Relaxed point defects in InCdNaBr2I2 (Pnma)

Each is one defect in a periodic cell, named by the atoms that it adds and removes. Nearby atoms may have rearranged, and its site needn't be the most stable one. Unless it was free, the lattice is the bulk crystal's, which may come from another functional.

I in place of one Cd atom (Br24Cd11I25In12Na12, charge -3), relaxed in r2SCAN:
84
Lattice="0 -12.8089 0 -13.2577 0 0 0 0 -16.5703" pbc="T T T"
I -4.731 -11.745 -16.374
I -4.63 -7.435 -16.359
I -4.631 -3.254 -16.362
Br -0.947 -11.739 -15.314
Br -0.871 -7.459 -15.079
Br -0.869 -3.207 -15.092
Cd -7.606 -7.604 -14.998
Na -12.041 -5.336 -15.036
Cd -7.605 -3.074 -14.998
Na -11.915 -9.852 -14.938
Na -11.91 -0.818 -14.942
I -8.998 -11.743 -14.529
Br -10.248 -7.532 -14.203
Br -10.247 -3.143 -14.206
In -2.899 -1.025 -13.868
In -2.9 -9.643 -13.826
In -2.78 -5.334 -13.693
I -6.305 -9.378 -13.154
I -6.828 -5.34 -13.233
I -6.303 -1.306 -13.151
Br -11.765 -11.744 -12.631
In -9.403 -9.847 -11.92
In -9.404 -0.834 -11.918
I -0.223 -5.335 -11.625
I -0.485 -9.378 -11.477
I -0.514 -1.291 -11.493
In -9.419 -5.339 -11.031
Br -3.753 -11.735 -10.814
Br -3.86 -7.359 -10.753
Br -3.859 -3.325 -10.734
Na -5.689 -9.567 -9.958
Na -5.676 -1.115 -9.957
Br -7.654 -11.748 -9.824
Cd -1.205 -11.741 -9.841
Cd -1.378 -7.372 -9.716
Na -5.63 -5.34 -9.744
Cd -1.369 -3.302 -9.714
Br -7.692 -7.367 -9.634
Br -7.693 -3.312 -9.628
I -11.567 -11.742 -8.623
I -11.535 -3.216 -8.553
I -11.527 -7.452 -8.546
I -1.784 -9.635 -7.673
I -1.779 -5.341 -7.672
I -1.785 -1.038 -7.674
Br -5.685 -9.618 -6.99
Br -5.684 -1.059 -6.989
Na -7.816 -11.742 -6.89
Br -5.622 -5.341 -6.862
Na -7.763 -7.476 -6.753
Na -7.762 -3.198 -6.745
Cd -12.098 -9.608 -6.578
Cd -12.101 -1.062 -6.579
Cd -12.005 -5.337 -6.523
In -3.813 -11.745 -5.55
Br -9.538 -9.615 -5.595
Br -9.465 -5.337 -5.57
Br -9.542 -1.061 -5.596
In -3.716 -7.509 -5.476
In -3.721 -3.176 -5.484
I -13 -11.74 -4.697
I -13.052 -7.464 -4.728
I -13.054 -3.208 -4.732
I -6.451 -11.744 -3.629
I -6.353 -7.459 -3.633
I -6.348 -3.224 -3.634
Br -2.872 -9.573 -2.801
Br -2.834 -5.342 -2.825
Br -2.873 -1.104 -2.804
In -10.233 -7.452 -2.74
In -10.232 -3.22 -2.745
In -10.277 -11.739 -2.634
Cd -5.398 -5.344 -1.781
Cd -5.424 -9.647 -1.726
Cd -5.424 -1.037 -1.727
Na -1.177 -11.742 -1.616
Na -1.121 -7.471 -1.469
Na -1.12 -3.203 -1.488
Br -12.198 -9.596 -1.326
Br -12.261 -5.336 -1.345
Br -12.198 -1.074 -1.331
I -8.182 -9.391 -0.707
I -8.183 -1.287 -0.705
I -8.203 -5.34 -0.488

I in place of one Cd atom (Br24Cd11I25In12Na12, charge +2, atomic moments summing to 0.7 μB), loosely relaxed in r2SCAN:
84
Lattice="0 -12.8089 0 -13.2577 0 0 0 0 -16.5703" pbc="T T T"
I -4.335 -11.714 -16.564
I -4.966 -3.076 -16.402
I -4.764 -7.479 -16.291
I -8.096 -11.983 -15.692
Br -0.873 -7.516 -15.163
Br -0.778 -11.671 -14.99
Na -11.974 -9.585 -14.993
Cd -7.495 -7.581 -14.879
Br -1.154 -3.268 -14.844
Na -12.257 -5.423 -14.684
Cd -8.068 -3.631 -14.722
Na -12.267 -1.11 -14.64
In -2.744 -9.616 -13.753
Br -10.554 -3.297 -13.827
Br -10.03 -7.644 -13.731
I -7.221 -1.157 -13.66
In -2.949 -0.991 -13.565
In -2.915 -5.472 -13.485
I -6.451 -9.621 -13.11
I -6.649 -5.402 -13
Br -10.495 -11.489 -12.878
I -0.234 -9.499 -11.659
I -0.117 -5.334 -11.621
I -0.179 -1.058 -11.638
In -8.932 -9.647 -11.52
In -9.435 -5.32 -10.953
Br -3.639 -3.189 -10.957
In -9.67 -1.049 -11.018
Br -3.652 -11.755 -10.826
Br -3.669 -7.385 -10.761
Br -7.596 -11.684 -9.904
Cd -1.093 -11.662 -9.877
Cd -1.134 -3.196 -9.852
Na -5.344 -9.557 -9.794
Cd -1.12 -7.436 -9.814
Na -5.445 -5.282 -9.801
Na -5.41 -1.098 -9.808
Br -7.62 -7.565 -9.74
Br -7.507 -3.188 -9.734
I -11.429 -11.608 -8.752
I -11.421 -7.529 -8.674
I -11.416 -3.19 -8.554
I -1.708 -9.574 -7.788
I -1.609 -5.291 -7.793
I -1.626 -1.042 -7.805
Br -5.673 -5.351 -6.961
Na -7.708 -11.689 -6.896
Br -5.666 -9.576 -6.898
Br -5.622 -1.04 -6.944
Na -7.749 -7.442 -6.769
Na -7.747 -3.182 -6.766
Cd -11.981 -0.873 -6.756
Cd -11.895 -5.447 -6.686
Cd -12.138 -9.579 -6.608
Br -9.485 -0.91 -5.711
In -3.707 -11.725 -5.575
Br -9.553 -9.566 -5.591
In -3.752 -7.404 -5.554
In -3.703 -3.21 -5.611
Br -9.479 -5.342 -5.536
I -13.017 -11.737 -4.792
I -13.035 -7.395 -4.779
I -12.987 -3.155 -4.697
I -6.245 -3.259 -3.633
I -6.501 -11.799 -3.49
I -6.446 -7.482 -3.47
In -10.07 -11.693 -3.194
Br -2.745 -1.091 -3.082
Br -2.848 -9.5 -3.012
In -10.312 -7.617 -2.986
Br -2.789 -5.351 -2.666
In -11.65 -2.982 -2.307
Cd -5.146 -1.035 -1.941
Cd -5.283 -9.632 -1.812
Cd -5.353 -5.339 -1.758
I -9.248 -2.034 -1.757
Na -1.335 -11.483 -1.461
Na -1.211 -7.562 -1.514
Br -12.286 -9.544 -1.399
Br -12.286 -5.206 -1.168
Na -1.996 -3.138 -1.016
Br -12.978 -1.175 -0.991
I -8.383 -9.532 -0.614
I -8.34 -5.508 -0.267

I in place of one Cd atom (Br24Cd11I25In12Na12, charge -2, atomic moments summing to 0.7 μB), relaxed in r2SCAN:
84
Lattice="0 -12.8089 0 -13.2577 0 0 0 0 -16.5703" pbc="T T T"
I -4.762 -11.768 -16.341
I -4.741 -7.451 -16.257
I -4.718 -3.267 -16.247
I -10.454 -11.936 -15.444
Br -1.019 -3.388 -15.169
Br -1.12 -11.733 -15.087
Br -0.974 -7.47 -15.149
Na -12.069 -5.389 -15.064
Na -12.411 -1.283 -15.113
Na -12.202 -9.557 -14.953
Cd -7.721 -7.515 -14.965
Cd -7.66 -3.059 -14.902
Br -10.268 -3.233 -13.953
Br -10.262 -7.457 -13.926
In -2.997 -9.631 -13.846
In -2.891 -5.405 -13.739
In -3.095 -1.051 -13.691
I -6.75 -5.313 -13.154
I -6.664 -9.528 -13.071
I -6.758 -0.985 -13.105
Br -10.379 -11.172 -12.109
I -0.379 -9.562 -11.794
I -0.102 -5.354 -11.797
I -0.13 -1.058 -11.831
In -9.476 -5.215 -11.265
In -9.46 -1.084 -11.299
Br -3.663 -11.799 -10.986
In -8.754 -9.416 -11.002
Br -3.583 -3.19 -10.985
Br -3.676 -7.388 -10.899
Cd -1.076 -11.76 -9.955
Cd -1.01 -3.197 -9.982
Na -5.5 -1.124 -9.968
Cd -1.112 -7.457 -9.915
Na -5.357 -5.24 -9.848
Na -5.166 -9.56 -9.685
Br -7.509 -3.281 -9.676
Br -7.481 -11.513 -9.605
Br -7.407 -7.357 -9.512
I -11.481 -7.55 -8.734
I -11.458 -3.217 -8.713
I -11.506 -11.783 -8.609
I -1.72 -1.088 -7.962
I -1.773 -9.643 -7.918
I -1.699 -5.333 -7.945
Br -5.628 -1.061 -7.003
Br -5.552 -5.336 -6.936
Br -5.585 -9.593 -6.818
Na -7.716 -3.231 -6.781
Cd -12.04 -5.382 -6.723
Na -7.745 -11.745 -6.621
Cd -12.062 -9.671 -6.575
Na -7.689 -7.462 -6.614
Cd -12.078 -1.042 -6.56
Br -9.501 -9.578 -5.692
Br -9.515 -5.348 -5.715
Br -9.507 -1.145 -5.696
In -3.723 -3.193 -5.558
In -3.693 -11.776 -5.425
In -3.666 -7.474 -5.446
I -13.062 -7.477 -4.883
I -13.074 -3.264 -4.902
I -13.062 -11.75 -4.77
I -6.45 -11.773 -3.597
I -6.368 -7.446 -3.578
I -6.348 -3.28 -3.644
In -10.379 -3.207 -2.862
Br -2.95 -9.6 -2.794
In -10.374 -7.587 -2.772
Br -2.925 -5.382 -2.754
Br -2.936 -1.13 -2.799
In -10.316 -11.828 -1.932
Cd -5.491 -9.658 -1.695
Cd -5.504 -5.34 -1.685
Cd -5.448 -1.084 -1.723
Na -1.25 -3.334 -1.554
Na -1.283 -11.765 -1.474
Na -1.216 -7.451 -1.523
Br -12.499 -1.272 -1.491
Br -12.427 -9.505 -1.395
Br -12.285 -5.385 -1.413
I -8.14 -1.376 -0.657
I -8.197 -9.421 -0.556
I -8.308 -5.334 -0.393

I in place of one In atom (Br24Cd12I25In11Na12, charge -2), relaxed in r2SCAN:
84
Lattice="0 -12.8089 0 -13.2577 0 0 0 0 -16.5703" pbc="T T T"
I -4.976 -11.743 -16.058
I -4.953 -7.452 -16.075
I -4.951 -3.223 -16.079
Br -0.951 -11.744 -15.201
Na -12.074 -9.606 -15.065
Br -0.939 -7.455 -15.109
Na -12.071 -5.337 -15.055
Br -0.938 -3.222 -15.109
Na -12.073 -1.068 -15.066
Cd -7.78 -11.742 -14.895
Cd -7.773 -7.441 -14.917
Cd -7.772 -3.235 -14.916
Br -10.329 -11.743 -13.908
Br -10.328 -7.463 -13.917
Br -10.328 -3.212 -13.918
In -2.836 -9.612 -13.796
In -2.835 -1.067 -13.795
In -2.921 -5.339 -13.705
I -6.822 -9.599 -13.065
I -6.83 -5.339 -13.066
I -6.821 -1.078 -13.065
I -0.092 -9.591 -11.851
I -0.091 -1.087 -11.853
I -0.129 -5.337 -11.765
In -9.531 -5.337 -11.163
Br -3.639 -11.744 -11.066
In -9.499 -9.614 -11.119
In -9.497 -1.062 -11.118
Br -3.671 -7.443 -11.042
Br -3.671 -3.234 -11.041
Cd -1.071 -11.743 -10.06
Na -5.492 -9.603 -9.987
Cd -1.124 -7.453 -9.976
Cd -1.124 -3.224 -9.974
Na -5.492 -1.072 -9.98
Br -7.672 -7.426 -9.882
Br -7.67 -3.252 -9.88
Br -7.627 -11.744 -9.786
Na -5.489 -5.339 -9.736
I -11.448 -11.742 -8.673
I -11.432 -7.453 -8.633
I -11.432 -3.222 -8.629
I -1.686 -9.593 -8.083
I -1.678 -1.084 -8.083
I -1.781 -5.34 -7.924
Br -5.939 -9.422 -7.186
Br -5.938 -1.261 -7.183
Na -7.833 -7.337 -6.87
Br -5.803 -5.344 -6.931
Na -7.83 -3.348 -6.87
Na -7.512 -11.746 -6.663
Cd -12.052 -9.591 -6.629
Cd -12.247 -5.339 -6.622
Cd -12.05 -1.085 -6.63
Br -9.534 -9.585 -5.569
Br -9.697 -5.339 -5.563
Br -9.534 -1.094 -5.57
I -3.433 -11.74 -5.375
In -3.716 -8.599 -5.411
In -3.71 -2.071 -5.406
I -12.928 -11.744 -4.823
I -13.159 -7.501 -4.816
I -13.157 -3.174 -4.818
I -6.447 -7.495 -3.419
I -6.447 -3.187 -3.421
I -6.658 -11.745 -3.279
In -10.278 -11.742 -2.883
In -10.386 -7.493 -2.888
In -10.386 -3.184 -2.885
Br -2.872 -5.34 -2.419
Br -2.915 -9.546 -2.152
Br -2.917 -1.13 -2.151
Cd -5.44 -5.34 -1.69
Na -1.126 -11.743 -1.594
Cd -5.549 -9.617 -1.6
Cd -5.552 -1.065 -1.601
Br -12.281 -9.585 -1.415
Na -1.121 -7.424 -1.434
Br -12.255 -5.338 -1.404
Na -1.123 -3.253 -1.435
Br -12.281 -1.091 -1.415
I -8.417 -5.34 -0.391
I -8.459 -9.584 -0.314
I -8.458 -1.094 -0.315

I in place of one In atom (Br24Cd12I25In11Na12, charge -4), relaxed in r2SCAN:
84
Lattice="0 -12.8089 0 -13.2577 0 0 0 0 -16.5703" pbc="T T T"
I -4.975 -11.721 -15.978
I -4.958 -7.465 -16.02
I -4.951 -3.224 -16.041
Br -0.995 -11.734 -15.259
Br -0.969 -7.453 -15.186
Na -12.121 -9.605 -15.109
Br -1.04 -3.224 -15.137
Na -12.157 -5.325 -15.006
Na -12.173 -1.068 -15.003
Cd -7.813 -11.743 -14.876
Cd -7.815 -7.449 -14.895
Cd -7.808 -3.236 -14.895
Br -10.398 -3.208 -13.994
Br -10.375 -11.743 -13.919
Br -10.379 -7.455 -13.919
In -2.856 -9.6 -13.821
In -2.933 -1.054 -13.81
In -3.014 -5.329 -13.742
I -6.855 -5.334 -13.059
I -6.842 -1.079 -13.051
I -6.892 -9.6 -13.029
I -0.117 -9.593 -11.944
I -0.268 -5.28 -11.89
I -0.206 -1.104 -11.938
Br -3.673 -11.77 -11.184
Br -3.719 -7.395 -11.152
In -9.682 -5.259 -11.134
Br -3.751 -3.229 -11.108
In -9.638 -1.112 -11.077
In -9.586 -9.619 -10.964
Cd -1.076 -11.719 -10.075
Na -5.442 -9.603 -10.008
Cd -1.131 -7.429 -10.016
Cd -1.19 -3.217 -9.981
Na -5.528 -1.077 -9.959
Br -7.746 -7.411 -9.833
Br -7.681 -3.241 -9.789
Br -7.665 -11.761 -9.741
Na -5.534 -5.342 -9.74
I -11.549 -7.169 -8.984
I -11.514 -11.96 -8.918
I -11.546 -3.2 -8.679
I -1.861 -9.565 -8.258
I -1.814 -1.07 -8.161
I -1.898 -5.312 -7.986
Br -5.864 -9.441 -7.223
Br -5.835 -1.253 -7.143
Br -5.79 -5.398 -6.926
Na -7.801 -7.43 -6.767
Na -7.757 -3.353 -6.82
Cd -12.292 -5.446 -6.657
Na -7.429 -11.741 -6.579
Cd -11.71 -9.511 -6.592
Cd -11.961 -1.01 -6.634
Br -9.682 -5.419 -5.695
Br -9.403 -1.103 -5.68
In -3.588 -8.592 -5.448
In -3.589 -2.018 -5.362
I -3.314 -11.703 -5.337
Br -9.003 -9.709 -4.963
I -13.099 -3.181 -4.881
I -0.088 -7.253 -4.654
I -12.853 -11.974 -4.633
I -6.344 -7.486 -3.38
I -6.411 -3.203 -3.435
I -6.509 -11.8 -3.199
In -10.421 -7.517 -3.13
In -10.156 -11.752 -2.959
In -10.464 -3.163 -2.81
Br -2.857 -5.321 -2.326
Br -2.849 -9.544 -2.083
Br -2.861 -1.133 -2.1
Na -1.007 -11.775 -1.678
Cd -5.439 -5.331 -1.652
Cd -5.486 -9.612 -1.554
Na -0.997 -7.399 -1.521
Cd -5.5 -1.109 -1.546
Br -12.212 -9.604 -1.446
Na -1.073 -3.253 -1.448
Br -12.209 -5.247 -1.308
Br -12.246 -1.205 -1.282
I -8.401 -5.345 -0.398
I -8.449 -9.586 -0.319
I -8.437 -1.107 -0.291

I in place of one In atom (Br24Cd12I25In11Na12, charge -1, atomic moments summing to 0.6 μB), relaxed in r2SCAN:
84
Lattice="0 -12.8089 0 -13.2577 0 0 0 0 -16.5703" pbc="T T T"
I -4.956 -11.74 -16.051
I -4.93 -7.461 -16.076
I -4.928 -3.216 -16.079
Br -0.954 -11.744 -15.192
Na -12.081 -9.606 -15.059
Br -0.932 -7.459 -15.113
Na -12.079 -5.337 -15.054
Br -0.932 -3.217 -15.112
Na -12.081 -1.069 -15.06
Cd -7.779 -11.743 -14.895
Cd -7.761 -7.436 -14.925
Cd -7.76 -3.241 -14.924
Br -10.311 -7.453 -13.955
Br -10.312 -3.223 -13.957
Br -10.328 -11.743 -13.947
In -2.828 -9.609 -13.769
In -2.829 -1.067 -13.767
In -2.895 -5.339 -13.695
I -6.826 -9.605 -13.069
I -6.824 -5.338 -13.075
I -6.824 -1.075 -13.07
I -0.1 -9.595 -11.83
I -0.128 -5.339 -11.772
I -0.104 -1.086 -11.826
In -9.53 -5.338 -11.174
In -9.499 -9.62 -11.122
In -9.498 -1.059 -11.12
Br -3.645 -11.744 -11.04
Br -3.675 -7.443 -11.037
Br -3.674 -3.238 -11.036
Cd -1.084 -11.743 -10.03
Na -5.489 -9.598 -10.001
Cd -1.13 -7.452 -9.981
Cd -1.13 -3.226 -9.977
Na -5.484 -1.086 -10.003
Br -7.661 -7.448 -9.864
Br -7.66 -3.23 -9.86
Br -7.605 -11.748 -9.736
Na -5.487 -5.341 -9.734
I -11.473 -11.741 -8.676
I -11.465 -7.447 -8.652
I -11.466 -3.227 -8.651
I -1.709 -9.579 -8.053
I -1.711 -1.099 -8.048
I -1.796 -5.339 -7.926
Br -5.915 -9.435 -7.143
Br -5.911 -1.247 -7.142
Na -7.873 -7.326 -6.882
Br -5.815 -5.345 -6.925
Na -7.866 -3.36 -6.879
Na -7.663 -11.742 -6.707
Cd -12.06 -9.581 -6.649
Cd -12.279 -5.339 -6.633
Cd -12.059 -1.095 -6.647
Br -9.53 -9.572 -5.616
Br -9.732 -5.339 -5.57
Br -9.527 -1.107 -5.618
I -3.372 -11.742 -5.29
In -3.873 -8.803 -5.314
In -3.88 -1.847 -5.304
I -12.886 -11.744 -4.816
I -13.193 -7.515 -4.825
I -13.192 -3.164 -4.823
I -6.298 -7.507 -3.504
I -6.286 -3.164 -3.51
I -6.652 -11.742 -3.292
In -10.411 -7.5 -2.919
In -10.417 -3.18 -2.916
In -10.281 -11.743 -2.837
Br -2.84 -5.339 -2.434
Br -2.925 -9.533 -2.181
Br -2.926 -1.146 -2.187
Na -1.121 -11.742 -1.569
Cd -5.389 -5.341 -1.637
Cd -5.569 -9.628 -1.545
Cd -5.571 -1.048 -1.541
Br -12.269 -9.596 -1.416
Na -1.089 -7.426 -1.426
Br -12.212 -5.339 -1.412
Na -1.091 -3.252 -1.423
Br -12.271 -1.082 -1.416
I -8.324 -5.337 -0.493
I -8.43 -9.574 -0.348
I -8.43 -1.106 -0.347

I in place of one In atom (Br24Cd12I25In11Na12, charge -3, atomic moments summing to 0.5 μB), relaxed in r2SCAN:
84
Lattice="0 -12.8089 0 -13.2577 0 0 0 0 -16.5703" pbc="T T T"
I -4.955 -7.45 -16.074
I -4.956 -3.223 -16.075
I -4.979 -11.74 -16.049
Br -0.968 -11.744 -15.219
Na -12.083 -9.607 -15.056
Br -0.95 -7.452 -15.141
Na -12.081 -5.337 -15.057
Br -0.952 -3.226 -15.141
Na -12.084 -1.067 -15.055
Cd -7.791 -11.742 -14.883
Cd -7.786 -7.439 -14.909
Cd -7.785 -3.234 -14.908
Br -10.347 -11.741 -13.908
Br -10.348 -7.461 -13.919
Br -10.349 -3.214 -13.924
In -2.856 -9.606 -13.803
In -2.858 -1.068 -13.807
In -2.945 -5.336 -13.718
I -6.834 -9.6 -13.059
I -6.838 -5.336 -13.059
I -6.832 -1.075 -13.059
I -0.116 -9.593 -11.88
I -0.116 -1.092 -11.877
I -0.167 -5.34 -11.799
Br -3.647 -11.748 -11.114
In -9.555 -9.608 -11.054
Br -3.685 -7.44 -11.082
In -9.589 -5.331 -11.109
Br -3.687 -3.241 -11.079
In -9.555 -1.059 -11.054
Cd -1.067 -11.745 -10.058
Na -5.491 -9.605 -9.993
Cd -1.127 -7.448 -9.97
Cd -1.129 -3.236 -9.969
Na -5.493 -1.072 -9.986
Br -7.676 -7.423 -9.858
Br -7.677 -3.248 -9.851
Br -7.632 -11.742 -9.765
Na -5.486 -5.337 -9.737
I -11.451 -11.755 -8.733
I -11.449 -7.436 -8.693
I -11.455 -3.232 -8.677
I -1.763 -9.595 -8.141
I -1.752 -1.087 -8.134
I -1.844 -5.341 -7.958
Br -5.904 -9.429 -7.188
Br -5.905 -1.255 -7.181
Br -5.798 -5.343 -6.935
Na -7.809 -7.355 -6.841
Na -7.811 -3.332 -6.831
Na -7.492 -11.745 -6.652
Cd -12.022 -9.597 -6.607
Cd -12.231 -5.343 -6.612
Cd -12.028 -1.066 -6.613
Br -9.453 -9.602 -5.518
Br -9.642 -5.347 -5.533
Br -9.468 -1.098 -5.534
I -3.398 -11.742 -5.353
In -3.676 -8.609 -5.408
In -3.673 -2.062 -5.396
I -13.173 -7.484 -4.772
I -13.164 -3.178 -4.787
I -12.913 -11.751 -4.739
I -6.438 -7.496 -3.423
I -6.443 -3.192 -3.429
I -6.643 -11.745 -3.277
In -10.267 -11.739 -2.895
In -10.386 -7.499 -2.932
In -10.383 -3.174 -2.927
Br -2.852 -5.34 -2.434
Br -2.897 -9.545 -2.139
Br -2.899 -1.133 -2.142
Cd -5.424 -5.34 -1.7
Na -1.085 -11.745 -1.626
Cd -5.54 -9.616 -1.596
Cd -5.546 -1.068 -1.597
Na -1.071 -7.422 -1.474
Na -1.074 -3.253 -1.476
Br -12.257 -9.584 -1.387
Br -12.228 -5.334 -1.389
Br -12.258 -1.094 -1.386
I -8.423 -5.337 -0.392
I -8.457 -9.585 -0.309
I -8.46 -1.09 -0.308

Na in place of one Br atom (Br23Cd12I24In12Na13, charge +2), loosely relaxed in r2SCAN:
84
Lattice="0 -12.8089 0 -13.2577 0 0 0 0 -16.5703" pbc="T T T"
I -4.955 -7.483 -16.057
I -4.953 -3.191 -16.054
I -5.014 -11.744 -15.978
Na -12.363 -9.622 -15.258
Na -12.36 -1.042 -15.262
Br -1.162 -11.74 -15.211
Br -1.147 -7.517 -15.218
Na -12.466 -5.336 -15.245
Br -1.146 -3.153 -15.218
Cd -7.86 -11.74 -14.961
Cd -7.768 -7.5 -15.037
Cd -7.769 -3.17 -15.037
Br -10.536 -7.411 -14.6
Br -10.537 -3.259 -14.602
Br -10.57 -11.736 -14.366
In -2.948 -9.612 -13.744
In -2.936 -5.337 -13.715
In -2.946 -1.061 -13.743
I -7.019 -5.332 -13.124
I -7.331 -9.626 -12.934
I -7.337 -1.049 -12.925
I -13.218 -9.621 -11.804
I -13.023 -5.337 -11.793
I -13.213 -1.048 -11.805
Na -10.051 -11.739 -11.656
In -10.167 -7.868 -11.74
In -10.167 -2.817 -11.744
Br -3.351 -7.391 -11.041
Br -3.352 -3.283 -11.039
Br -3.6 -11.743 -10.898
In -8.836 -5.341 -10.395
Cd -0.99 -11.743 -9.944
Cd -0.843 -7.442 -9.92
Cd -0.842 -3.233 -9.921
Na -4.821 -9.406 -9.604
Na -4.827 -1.268 -9.605
Br -7.101 -7.374 -9.478
Na -4.9 -5.341 -9.476
Br -7.099 -3.308 -9.477
I -11.221 -11.742 -8.674
I -11.349 -7.458 -8.502
I -11.349 -3.215 -8.504
I -1.621 -9.617 -7.99
I -1.624 -5.342 -7.961
I -1.617 -1.059 -7.99
Br -5.64 -9.738 -6.884
Br -5.643 -0.937 -6.887
Cd -11.979 -9.605 -6.564
Na -7.601 -7.478 -6.557
Br -5.437 -5.338 -6.607
Na -7.6 -3.198 -6.557
Cd -11.982 -1.07 -6.566
Cd -12.029 -5.337 -6.458
Na -7.712 -11.742 -6.315
Br -9.488 -9.579 -5.492
Br -9.464 -5.337 -5.545
Br -9.491 -1.097 -5.494
In -3.738 -11.744 -5.397
In -3.675 -7.544 -5.25
In -3.677 -3.134 -5.25
I -13.048 -11.742 -4.914
I -13.108 -7.494 -4.8
I -13.106 -3.179 -4.8
I -6.373 -11.742 -3.398
I -6.421 -7.519 -3.438
I -6.422 -3.157 -3.436
In -10.397 -11.742 -2.795
In -10.383 -7.464 -2.819
In -10.383 -3.209 -2.82
Br -3.026 -5.337 -2.611
Br -2.98 -9.614 -2.493
Br -2.979 -1.062 -2.493
Na -1.177 -11.742 -1.562
Na -1.177 -7.472 -1.598
Cd -5.568 -5.339 -1.635
Na -1.178 -3.202 -1.598
Br -12.346 -9.63 -1.528
Cd -5.522 -9.614 -1.543
Br -12.37 -5.337 -1.504
Cd -5.521 -1.062 -1.542
Br -12.347 -1.044 -1.53
I -8.385 -9.626 -0.461
I -8.343 -5.335 -0.509
I -8.381 -1.044 -0.456

Na in place of one Br atom (Br23Cd12I24In12Na13, charge -4), relaxed in r2SCAN:
84
Lattice="0 -12.8089 0 -13.2577 0 0 0 0 -16.5703" pbc="T T T"
I -4.847 -7.459 -16.152
I -4.839 -3.231 -16.155
I -4.785 -11.743 -16.149
Br -0.989 -7.414 -15.196
Na -12.192 -5.339 -15.173
Br -0.986 -3.273 -15.195
Cd -7.638 -11.744 -15.094
Br -0.915 -11.749 -15.038
Cd -7.734 -7.443 -15.011
Cd -7.723 -3.245 -15.022
Na -12.128 -9.608 -14.931
Na -12.13 -1.067 -14.934
Br -10.356 -3.247 -14.351
Br -10.363 -7.417 -14.341
Br -10.159 -11.747 -14.028
In -2.814 -5.35 -13.783
In -2.66 -9.739 -13.351
In -2.666 -0.962 -13.351
I -6.741 -9.556 -13.221
I -6.694 -1.145 -13.244
I -6.963 -5.342 -13.075
I -13.077 -9.521 -11.744
I -0.04 -5.348 -11.681
I -13.064 -1.174 -11.735
Na -8.228 -11.8 -11.625
In -9.718 -2.224 -11.16
In -9.701 -8.393 -11.09
In -10.027 -5.292 -11.085
Cd -2.652 -11.759 -10.973
Br -3.577 -7.394 -11.033
Br -3.573 -3.303 -11.028
Br -5.688 -11.764 -10.135
Cd -0.995 -7.587 -9.895
Cd -0.989 -3.113 -9.886
Na -5.4 -5.341 -9.752
Br -7.327 -7.446 -9.381
Br -7.355 -3.263 -9.401
Na -5.089 -9.191 -9.301
Na -5.103 -1.527 -9.301
I -9.659 -11.638 -9.137
I -11.481 -7.526 -8.457
I -11.497 -3.121 -8.44
I -2.085 -9.661 -8.118
I -2.08 -1.038 -8.113
I -1.737 -5.355 -7.906
Cd -12.01 -0.23 -7.347
Cd -12.059 -10.287 -7.132
Br -5.528 -5.343 -6.741
Na -7.863 -11.742 -6.596
Br -5.72 -9.646 -6.58
Na -7.822 -3.153 -6.556
Br -5.744 -1.051 -6.587
Na -7.776 -7.526 -6.535
Cd -12.246 -5.332 -6.363
Br -9.577 -5.34 -5.526
In -3.634 -3.145 -5.451
In -3.478 -11.765 -5.419
Br -9.584 -9.624 -5.394
In -3.617 -7.549 -5.438
Br -9.614 -1.045 -5.432
I -13.17 -7.559 -4.739
I -13.192 -3.145 -4.717
I -0.219 -11.755 -4.35
I -6.398 -7.453 -3.458
I -6.402 -3.228 -3.462
I -6.353 -11.752 -3.418
In -10.574 -11.764 -3.1
In -10.462 -3.084 -2.992
In -10.46 -7.581 -2.935
Br -2.907 -5.352 -2.625
Br -2.937 -9.567 -2.534
Br -2.94 -1.114 -2.529
Cd -5.493 -9.607 -1.622
Na -1.046 -7.452 -1.597
Cd -5.445 -5.34 -1.632
Na -1.044 -3.237 -1.601
Cd -5.495 -1.081 -1.626
Na -1.09 -11.746 -1.409
Br -12.253 -5.348 -1.444
Br -12.273 -9.56 -1.233
Br -12.276 -1.126 -1.234
I -8.321 -9.611 -0.494
I -8.318 -5.341 -0.504
I -8.317 -1.068 -0.496
